Relaxed structures: I41/amd TbAsO4(110) on P21/c La2Si2O7(001)

3 cells of TbAsO4(110) on 2 of La2Si2O7(001), with [1-10] along [110]; the film is strained by +4.3% and −4.0% in the plane and −0.8% along its normal. The learned potential PET-MAD placed the film on the substrate, for up to three pairs of terminations. DFT then relaxed up to 6 Å on each side of the interface, with the rest of the substrate held and the rest of the film rigid, and the same atoms of each slab alone.

The interface (24 As, 24 La, 180 O, 24 Si and 24 Tb atoms), relaxed in r2SCAN+rVV10:
276
Lattice="5.4243 8.7458 0 -5.4243 8.7458 0 0 0 53.76" pbc="T T F"
O -1.926 3.251 6.847
O -1.926 11.997 6.847
La -3.741 10.898 7.384
La 1.684 10.898 7.384
O 0.544 3.92 7.47
O 0.544 12.666 7.47
Si -1.016 4.219 7.789
O -1.374 5.777 7.825
Si -1.016 12.964 7.789
O -1.374 14.523 7.825
O -4.178 6.981 8.995
O 1.246 6.981 8.995
O 0.098 1.232 9.058
La -1.108 7.543 9.082
La 4.316 7.543 9.082
O 0.098 9.978 9.058
O -1.272 3.617 9.334
O -2.484 9.982 9.292
O 2.94 9.982 9.292
O -1.272 12.363 9.334
Si -1.139 2.062 9.759
Si -1.139 10.808 9.759
Si -3.954 6.635 10.538
Si 1.471 6.635 10.538
O 1.414 5.079 11.009
O -2.571 7.35 11.041
O 2.853 7.35 11.041
O 1.414 13.825 11.009
O -0.895 1.913 11.344
O 0.222 7.448 11.263
La -3.961 9.674 11.307
La 1.464 9.674 11.307
O -0.895 10.659 11.344
O 0.222 16.194 11.263
O -3.46 11.619 12.436
O 1.965 11.619 12.436
Si 1.575 4.435 12.5
Si 1.575 13.18 12.5
La -1.223 7.076 13.187
La 4.201 7.076 13.187
O -2.616 5.109 13.314
O 2.808 5.109 13.314
O 0.219 4.668 13.38
O 0.219 13.414 13.38
O 0.138 0.736 13.543
O -2.697 9.041 13.477
O 2.728 9.041 13.477
O 0.138 9.482 13.543
La -1.255 2.703 13.67
La -1.255 11.449 13.67
O -4.443 7.246 14.421
O 0.981 7.246 14.421
Si -4.053 8.808 14.357
Si 1.371 8.808 14.357
La 1.495 5.317 15.541
O -1.645 6.428 15.485
O 3.78 6.428 15.485
La 1.495 14.063 15.541
O -2.654 11.843 15.677
O 2.77 11.843 15.677
O 0.181 3.019 15.933
O -3.883 9.431 15.851
O 1.542 9.431 15.851
O 0.181 11.764 15.933
Si -3.879 10.971 16.357
Si 1.545 10.971 16.357
Si -1.358 6.52 17.068
Si -1.358 15.266 17.068
O 0.006 5.727 17.492
O 0.006 14.473 17.492
O -1.354 8.061 17.575
O 4.07 8.061 17.575
O -2.583 5.648 17.749
O 2.841 5.648 17.749
La -1.307 3.428 17.884
O -3.592 11.064 17.94
O 1.832 11.064 17.94
La -1.307 12.174 17.884
O -0.794 1.5 19.004
O -0.794 10.246 19.004
Si -1.184 8.684 19.068
Si 4.24 8.684 19.068
La 1.442 6.043 19.755
La 1.442 14.788 19.755
O 0.049 8.01 19.882
O -2.54 8.451 19.948
O 2.884 8.451 19.948
O 0.049 16.756 19.882
O -0.031 4.078 20.045
O -0.031 12.824 20.045
O -2.621 12.383 20.111
O 2.803 12.383 20.111
La -4.014 10.415 20.239
La 1.41 10.415 20.239
Si -1.388 4.305 20.928
Si -1.375 13.036 20.946
O 3.621 5.851 20.964
O -1.75 5.869 21.072
O -0.231 10.042 21.843
O 1.241 6.969 22.101
La 3.998 7.748 22.126
La -1.25 7.907 22.116
O 0.026 1.195 22.224
O 0.833 15.138 22.156
O -1.152 3.606 22.381
O 2.768 10.143 22.419
O -1.179 12.459 22.455
Si -1.235 2.063 22.835
O -2.519 10.197 22.918
Si -1.027 10.915 22.97
Si 1.242 6.829 23.702
Si 1.11 15.29 23.728
O -3.025 7.535 24.015
O 1.693 5.306 24.173
O -0.21 7.27 24.258
O 2.391 7.815 24.34
O -0.186 10.698 24.32
O 4.319 10.514 24.424
O -0.178 16.085 24.355
La -4.193 9.796 24.463
O 1.557 13.919 24.605
La 1.94 10.246 24.88
O -0.709 4.438 24.985
Si 0.843 4.449 25.348
O -0.783 13.244 25.488
O 1.486 3.001 25.59
La -1.771 6.188 25.678
La 3.485 6.237 25.969
Si 0.714 13.388 26.001
O 1.06 5.507 26.609
O 1.372 12.029 26.59
O 0.893 14.675 27.01
O 2.865 9.982 27.311
O -1.135 10.772 27.727
O -2.246 7.466 27.827
O 4.175 7.64 27.796
O -1.329 4.892 27.901
O -2.229 13.465 27.934
As 3.605 9.056 28.517
Tb 0.993 10.781 28.554
As -1.726 12.033 28.639
Tb 0.983 4.769 28.697
Tb -4.504 7.452 28.654
As -1.75 6.204 28.851
O -0.348 0.789 29.231
O 2.262 8.902 29.542
O -3.186 11.682 29.475
O -0.281 6.534 29.622
O -0.335 12.374 29.599
O -3.128 5.979 29.803
O 2.296 11.816 30.112
O -0.323 3.598 30.241
O 2.243 5.976 30.216
O -3.194 8.834 30.16
O -0.338 9.432 30.166
O -0.335 15.26 30.271
As -1.764 9.138 31.026
Tb 0.956 1.817 31.083
As -1.751 3.276 31.073
As 3.652 6.215 31.107
Tb 0.957 7.722 31.149
Tb 0.939 13.474 31.185
O 4.12 10.648 31.925
O 3.183 7.521 32.042
O -1.293 7.842 31.999
O -2.255 10.44 31.978
O -1.305 13.653 32.04
O -2.256 4.507 32.093
O 1.435 3.448 32.677
O 0.45 6.054 32.684
O -4.973 8.951 32.663
O 1.456 9.297 32.684
O 0.439 11.865 32.678
O 1.445 15.098 32.707
As 0.946 4.75 33.621
Tb -1.766 6.208 33.583
As -4.478 7.666 33.621
Tb 3.659 9.123 33.583
As 0.946 10.581 33.621
Tb -1.766 12.039 33.583
O -0.439 4.45 34.536
O 2.331 5.048 34.539
O -3.094 7.963 34.539
O -0.439 10.281 34.536
O 2.331 10.879 34.539
O -0.439 16.112 34.536
O -0.44 1.535 35.136
O -3.093 5.048 35.132
O -0.44 7.366 35.136
O 2.331 7.964 35.132
O -3.093 10.879 35.132
O -0.44 13.196 35.136
As 0.946 1.834 36.05
As 0.946 7.665 36.05
As 0.946 13.495 36.05
Tb -1.765 3.294 36.088
Tb 3.659 6.209 36.088
Tb -1.765 9.124 36.088
O 0.423 3.099 37.023
O 1.473 6.406 37.028
O 0.423 8.929 37.023
O -3.951 9.321 37.028
O 1.473 12.236 37.028
O 0.423 14.759 37.023
O -1.239 4.948 37.603
O -2.29 7.47 37.604
O 4.185 7.863 37.603
O 3.134 10.385 37.604
O -1.239 10.778 37.603
O -2.29 13.3 37.604
Tb 0.946 4.75 38.542
Tb -4.478 7.666 38.542
Tb 0.947 10.581 38.542
As -1.766 6.208 38.58
As 3.658 9.123 38.58
As -1.766 12.038 38.58
O -0.381 0.675 39.498
O -3.151 5.908 39.495
O -0.381 6.506 39.498
O 2.273 8.823 39.495
O -3.151 11.739 39.495
O -0.382 12.336 39.498
O -0.381 3.591 40.091
O 2.272 5.908 40.094
O -3.152 8.823 40.094
O -0.381 9.421 40.091
O 2.272 11.739 40.094
O -0.381 15.252 40.091
Tb 0.947 1.836 41.047
As -1.766 3.292 41.009
As 3.659 6.207 41.009
Tb 0.947 7.666 41.047
As -1.766 9.123 41.009
Tb 0.947 13.497 41.047
O -2.272 4.582 41.957
O 3.152 7.497 41.957
O -1.257 7.835 41.959
O -2.272 10.412 41.957
O 4.167 10.75 41.959
O -1.257 13.665 41.959
O 1.452 3.458 42.575
O 0.445 6.047 42.578
O -4.98 8.962 42.578
O 1.452 9.288 42.575
O 0.445 11.878 42.578
O 1.452 15.118 42.575
As 0.947 4.751 43.511
Tb -1.766 6.208 43.505
As -4.477 7.666 43.511
Tb 3.659 9.124 43.505
As 0.947 10.582 43.511
Tb -1.766 12.039 43.505
O -0.469 4.431 44.376
O 2.363 5.068 44.377
O -3.062 7.983 44.377
O -0.469 10.262 44.376
O 2.363 10.899 44.377
O -0.469 16.093 44.376
O -0.446 1.43 45.125
O -3.087 5.156 45.125
O -0.446 7.261 45.125
O 2.338 8.072 45.125
O -3.087 10.987 45.125
O -0.446 13.091 45.125
Tb -1.765 3.294 45.827
Tb 3.659 6.209 45.827
Tb -1.765 9.125 45.827
As 0.946 1.835 46.086
As 0.946 7.666 46.086
As 0.946 13.496 46.086
O 0.207 3.077 46.942
O 1.686 6.421 46.938
O 0.207 8.907 46.942
O -3.738 9.336 46.938
O 1.686 12.251 46.938
O 0.207 14.738 46.942

The strained slab of I41/amd TbAsO4(110) alone (24 As, 96 O and 24 Tb atoms), relaxed in r2SCAN+rVV10:
144
Lattice="5.4243 8.7458 0 -5.4243 8.7458 0 0 0 33.6" pbc="T T F"
O -1.041 4.961 7.165
O -2.485 7.454 7.163
O 4.383 7.876 7.165
O 2.939 10.369 7.163
O -1.041 10.792 7.165
O -2.485 13.284 7.163
As -1.762 6.209 8.025
As 3.662 9.124 8.025
As -1.762 12.039 8.025
Tb 0.95 4.751 8.251
Tb -4.475 7.667 8.251
Tb 0.95 10.582 8.251
O -0.37 0.787 8.981
O -3.153 5.803 8.983
O -0.37 6.618 8.98
O 2.271 8.718 8.983
O -3.153 11.633 8.983
O -0.37 12.449 8.981
O -0.345 3.608 9.725
O 2.246 5.896 9.723
O -3.178 8.811 9.723
O -0.345 9.439 9.726
O 2.246 11.726 9.723
O -0.345 15.269 9.726
Tb 0.95 1.836 10.608
As -1.762 3.293 10.591
As 3.662 6.209 10.591
Tb 0.95 7.667 10.608
As -1.762 9.124 10.591
Tb 0.95 13.497 10.608
O -2.257 4.589 11.527
O 3.167 7.505 11.527
O -1.268 7.827 11.525
O -2.257 10.42 11.527
O 4.156 10.742 11.525
O -1.268 13.658 11.525
O 1.453 3.461 12.157
O 0.449 6.042 12.158
O -4.976 8.957 12.158
O 1.453 9.292 12.157
O 0.449 11.872 12.158
O 1.453 15.122 12.157
As 0.951 4.751 13.105
Tb -1.761 6.208 13.067
As -4.474 7.666 13.105
Tb 3.663 9.124 13.067
As 0.951 10.581 13.105
Tb -1.761 12.039 13.067
O -0.435 4.451 14.02
O 2.335 5.048 14.023
O -3.09 7.964 14.023
O -0.435 10.281 14.02
O 2.335 10.879 14.023
O -0.435 16.112 14.02
O -0.436 1.536 14.62
O -3.089 5.049 14.616
O -0.436 7.366 14.62
O 2.335 7.964 14.616
O -3.089 10.879 14.616
O -0.436 13.197 14.62
As 0.951 1.835 15.534
As 0.951 7.665 15.534
As 0.951 13.496 15.534
Tb -1.761 3.294 15.572
Tb 3.663 6.209 15.572
Tb -1.761 9.124 15.572
O 0.427 3.099 16.508
O 1.477 6.406 16.513
O 0.427 8.929 16.508
O -3.947 9.321 16.513
O 1.477 12.237 16.513
O 0.427 14.76 16.508
O -1.235 4.948 17.087
O -2.285 7.47 17.088
O 4.189 7.863 17.087
O 3.139 10.386 17.088
O -1.235 10.778 17.087
O -2.285 13.301 17.088
Tb 0.951 4.751 18.026
Tb -4.474 7.666 18.026
Tb 0.951 10.581 18.026
As -1.762 6.208 18.064
As 3.663 9.124 18.064
As -1.762 12.039 18.064
O -0.377 0.676 18.982
O -3.147 5.909 18.979
O -0.377 6.506 18.982
O 2.277 8.824 18.979
O -3.147 11.739 18.979
O -0.377 12.337 18.982
O -0.377 3.591 19.575
O 2.276 5.909 19.579
O -3.148 8.824 19.579
O -0.377 9.422 19.575
O 2.276 11.739 19.579
O -0.377 15.252 19.575
Tb 0.951 1.836 20.531
As -1.762 3.292 20.493
As 3.663 6.208 20.493
Tb 0.951 7.667 20.531
As -1.762 9.123 20.493
Tb 0.951 13.497 20.531
O -2.268 4.582 21.441
O 3.157 7.497 21.441
O -1.253 7.835 21.443
O -2.268 10.413 21.441
O 4.171 10.751 21.443
O -1.253 13.666 21.443
O 1.456 3.458 22.059
O 0.449 6.048 22.063
O -4.975 8.963 22.063
O 1.456 9.288 22.059
O 0.449 11.878 22.063
O 1.456 15.119 22.059
As 0.951 4.751 22.995
Tb -1.762 6.209 22.989
As -4.473 7.667 22.995
Tb 3.663 9.124 22.989
As 0.951 10.582 22.995
Tb -1.762 12.039 22.989
O -0.465 4.432 23.86
O 2.367 5.068 23.861
O -3.057 7.984 23.861
O -0.465 10.262 23.86
O 2.367 10.899 23.861
O -0.465 16.093 23.86
O -0.442 1.431 24.609
O -3.082 5.157 24.609
O -0.442 7.261 24.609
O 2.342 8.072 24.609
O -3.082 10.987 24.609
O -0.442 13.092 24.609
Tb -1.761 3.294 25.311
Tb 3.663 6.21 25.311
Tb -1.761 9.125 25.311
As 0.951 1.835 25.571
As 0.951 7.666 25.571
As 0.95 13.497 25.571
O 0.211 3.077 26.426
O 1.69 6.421 26.422
O 0.211 8.908 26.426
O -3.734 9.336 26.422
O 1.69 12.252 26.422
O 0.211 14.738 26.426

The interface (24 As, 24 La, 180 O, 24 Si and 24 Tb atoms), relaxed in r2SCAN+rVV10:
276
Lattice="5.4243 8.7458 0 -5.4243 8.7458 0 0 0 53.76" pbc="T T F"
O -0.005 4.089 6.54
O -0.005 12.835 6.54
O -2.684 12.591 6.709
O 2.74 12.591 6.709
La 1.495 5.597 6.79
La 1.495 14.343 6.79
Si -1.318 4.247 7.438
Si -1.318 12.992 7.438
O -1.51 5.895 7.675
O -1.51 14.64 7.675
O 1.218 6.728 8.837
O 1.218 15.474 8.837
O -1.134 3.49 8.871
O -1.134 12.236 8.871
O 0.071 1.001 9.126
La -1.241 7.782 9.072
La 4.183 7.782 9.072
O 0.071 9.747 9.126
O -2.416 9.898 9.46
O 3.008 9.898 9.46
Si -1.078 2.062 9.644
Si -1.078 10.808 9.644
Si -4.023 6.577 10.443
Si 1.401 6.577 10.443
O 1.389 5.036 10.915
O -2.671 7.328 10.934
O 2.753 7.328 10.934
O 1.389 13.782 10.915
O 0.139 7.409 11.078
O 0.139 16.154 11.078
O -0.738 2.287 11.22
La -4.012 9.739 11.186
La 1.412 9.739 11.186
O -0.738 11.032 11.22
Si 1.575 4.435 12.421
O -3.46 11.619 12.357
O 1.965 11.619 12.357
Si 1.575 13.18 12.421
La -1.223 7.076 13.108
La 4.201 7.076 13.108
O -2.616 5.109 13.235
O 2.808 5.109 13.235
O 0.219 4.668 13.301
O 0.219 13.414 13.301
O -2.697 9.041 13.398
O 2.728 9.041 13.398
O 0.138 0.736 13.464
O 0.138 9.482 13.464
La -1.255 2.703 13.591
La -1.255 11.449 13.591
O -4.443 7.246 14.342
O 0.981 7.246 14.342
Si -4.053 8.808 14.278
Si 1.371 8.808 14.278
O -1.645 6.428 15.407
O 3.78 6.428 15.407
La 1.495 5.317 15.462
La 1.495 14.063 15.462
O -2.654 11.843 15.598
O 2.77 11.843 15.598
O -3.883 9.431 15.772
O 1.542 9.431 15.772
O 0.181 3.019 15.854
O 0.181 11.764 15.854
Si -3.879 10.971 16.278
Si 1.545 10.971 16.278
Si -1.358 6.52 16.989
Si -1.358 15.266 16.989
O 0.006 5.727 17.413
O 0.006 14.473 17.413
O -1.354 8.061 17.496
O 4.07 8.061 17.496
O -2.583 5.648 17.67
O 2.841 5.648 17.67
La -1.307 3.428 17.805
La -1.307 12.174 17.805
O -3.592 11.064 17.861
O 1.832 11.064 17.861
O -0.794 1.5 18.925
O -0.794 10.246 18.925
Si -1.184 8.684 18.989
Si 4.24 8.684 18.989
La 1.442 6.043 19.676
La 1.442 14.788 19.676
O 0.049 8.01 19.803
O 0.049 16.756 19.803
O -2.54 8.451 19.869
O 2.884 8.451 19.869
O -0.031 4.078 19.966
O -2.621 12.383 20.032
O 2.803 12.383 20.032
O -0.031 12.824 19.966
La -4.014 10.415 20.16
La 1.41 10.415 20.16
O 3.607 5.886 20.797
Si -1.386 13.082 20.826
Si -1.389 4.313 20.853
O -1.778 5.869 20.955
La -1.176 7.856 22.027
O 0.76 14.975 22.028
O 1.063 6.704 22.083
La 4.048 7.694 22.097
O 0.058 1.252 22.207
O 2.845 10.114 22.234
O 0.103 10.217 22.196
O -1.183 3.644 22.342
O -1.249 12.535 22.354
O -2.474 10.162 22.493
Si -1.23 2.091 22.777
Si -1.137 11.017 22.898
Si 1.202 15.313 23.534
O -2.867 7.455 23.638
Si 1.185 6.937 23.693
O 2.565 7.736 24.01
O 0.073 8.071 24.091
O 0.082 16.369 24.093
La -3.999 9.549 24.163
La 1.534 9.914 24.261
O 4.152 10.588 24.382
O 0.85 5.57 24.49
O -0.766 11.003 24.483
O 1.291 13.98 24.519
O 1.281 2.982 24.972
O -2.168 13.636 25.033
Si 1.741 4.518 25.326
O -1.682 5.099 25.759
Si 2.191 13.614 25.874
O 1.928 11.958 26.006
La -0.533 12.767 26.075
La -0.84 3.143 26.312
O 1.319 4.524 26.911
O 1.351 14.269 27.114
O -0.641 16.21 27.819
O 3.583 10.036 27.894
O -0.401 10.671 27.891
O -1.787 7.066 28.08
O -1.599 13.08 28.283
O -0.846 4.289 28.456
Tb -3.987 7.018 28.786
As 4.233 8.709 28.77
Tb 1.525 4.415 29.039
As -1.25 5.815 29.03
Tb 1.57 10.234 29.076
As -1.13 11.668 29.062
O -5.194 9.079 29.648
O 2.821 8.394 29.718
O -2.612 11.211 29.74
O 0.241 6.175 29.819
O -2.628 5.556 30.017
O 0.215 11.859 30.082
O 0.211 8.997 30.439
O -2.624 8.4 30.478
O 2.859 11.371 30.504
O 0.195 14.802 30.472
O 0.303 3.163 30.583
O 2.8 5.504 30.596
As -1.21 8.7 31.336
As -1.146 2.883 31.396
Tb 1.523 7.277 31.431
Tb -3.901 10.113 31.402
As -1.183 14.568 31.411
Tb 1.549 13.119 31.497
O -0.714 1.531 32.287
O 3.777 7.169 32.291
O -0.69 7.427 32.307
O -1.656 10.026 32.275
O -1.64 4.154 32.368
O -0.684 13.313 32.404
O 1.039 5.653 32.998
O -3.378 5.965 33.004
O -4.391 8.545 32.983
O 2.03 8.893 32.97
O 1.039 11.476 33.001
O -3.391 11.79 32.984
As 1.536 4.344 33.929
Tb -1.176 5.802 33.892
As -3.888 7.259 33.929
Tb 4.248 8.717 33.892
As 1.536 10.175 33.929
Tb -1.176 11.632 33.892
O 0.15 4.044 34.844
O -2.504 7.557 34.847
O 0.15 9.875 34.844
O 2.92 10.472 34.847
O -2.504 13.388 34.847
O 0.15 15.705 34.844
O 0.149 1.129 35.444
O -2.504 4.642 35.441
O 0.149 6.96 35.444
O 2.92 7.557 35.441
O -2.504 10.473 35.441
O 0.149 12.79 35.444
Tb -1.176 2.887 36.396
As 1.536 7.259 36.358
Tb -1.176 8.718 36.396
As -3.888 10.174 36.358
As 1.536 13.089 36.358
Tb -1.176 14.548 36.396
O 1.013 2.692 37.332
O 2.062 5.999 37.337
O 1.013 8.523 37.332
O -3.362 8.915 37.337
O 2.062 11.83 37.337
O 1.013 14.353 37.332
O -0.65 4.541 37.911
O -1.7 7.064 37.912
O 3.724 9.979 37.912
O -0.65 10.372 37.911
O -1.7 12.894 37.912
O -0.65 16.202 37.911
Tb 1.536 4.344 38.851
As -1.176 5.802 38.888
Tb -3.888 7.259 38.851
As 4.248 8.717 38.888
Tb 1.536 10.175 38.851
As -1.176 11.632 38.888
O -2.562 5.502 39.803
O 0.208 6.099 39.806
O 2.862 8.417 39.803
O -5.216 9.015 39.806
O -2.562 11.332 39.803
O 0.208 11.93 39.806
O 0.208 3.184 40.399
O 2.861 5.502 40.403
O -2.563 8.417 40.403
O 0.208 9.015 40.399
O 2.861 11.332 40.403
O 0.208 14.845 40.399
As -1.176 2.886 41.317
As -1.176 8.716 41.317
As -1.176 14.547 41.317
Tb 1.536 7.26 41.355
Tb -3.888 10.175 41.355
Tb 1.536 13.091 41.355
O -0.668 1.598 42.267
O -1.682 4.176 42.265
O 3.742 7.091 42.265
O -0.668 7.428 42.267
O -1.682 10.006 42.265
O -0.668 13.259 42.267
O 1.034 5.641 42.887
O -3.383 5.966 42.884
O -4.39 8.556 42.887
O 2.041 8.882 42.884
O 1.034 11.471 42.887
O -3.383 11.797 42.884
As 1.537 4.345 43.819
Tb -1.176 5.802 43.813
As -3.888 7.26 43.819
Tb 4.248 8.717 43.813
As 1.536 10.175 43.819
Tb -1.176 11.633 43.813
O 0.121 4.025 44.684
O -2.472 7.577 44.685
O 0.121 9.856 44.684
O 2.952 10.492 44.685
O -2.472 13.408 44.685
O 0.121 15.686 44.684
O 0.143 1.024 45.433
O -2.497 4.75 45.433
O 0.143 6.855 45.433
O 2.927 7.665 45.433
O -2.497 10.58 45.433
O 0.143 12.685 45.433
Tb -1.176 2.888 46.135
Tb -1.176 8.718 46.135
Tb -1.176 14.549 46.135
As 1.536 7.259 46.395
As -3.888 10.175 46.395
As 1.536 13.09 46.395
O 0.796 2.671 47.25
O 2.276 6.014 47.246
O 0.796 8.501 47.25
O -3.149 8.93 47.246
O 2.276 11.845 47.246
O 0.796 14.332 47.25
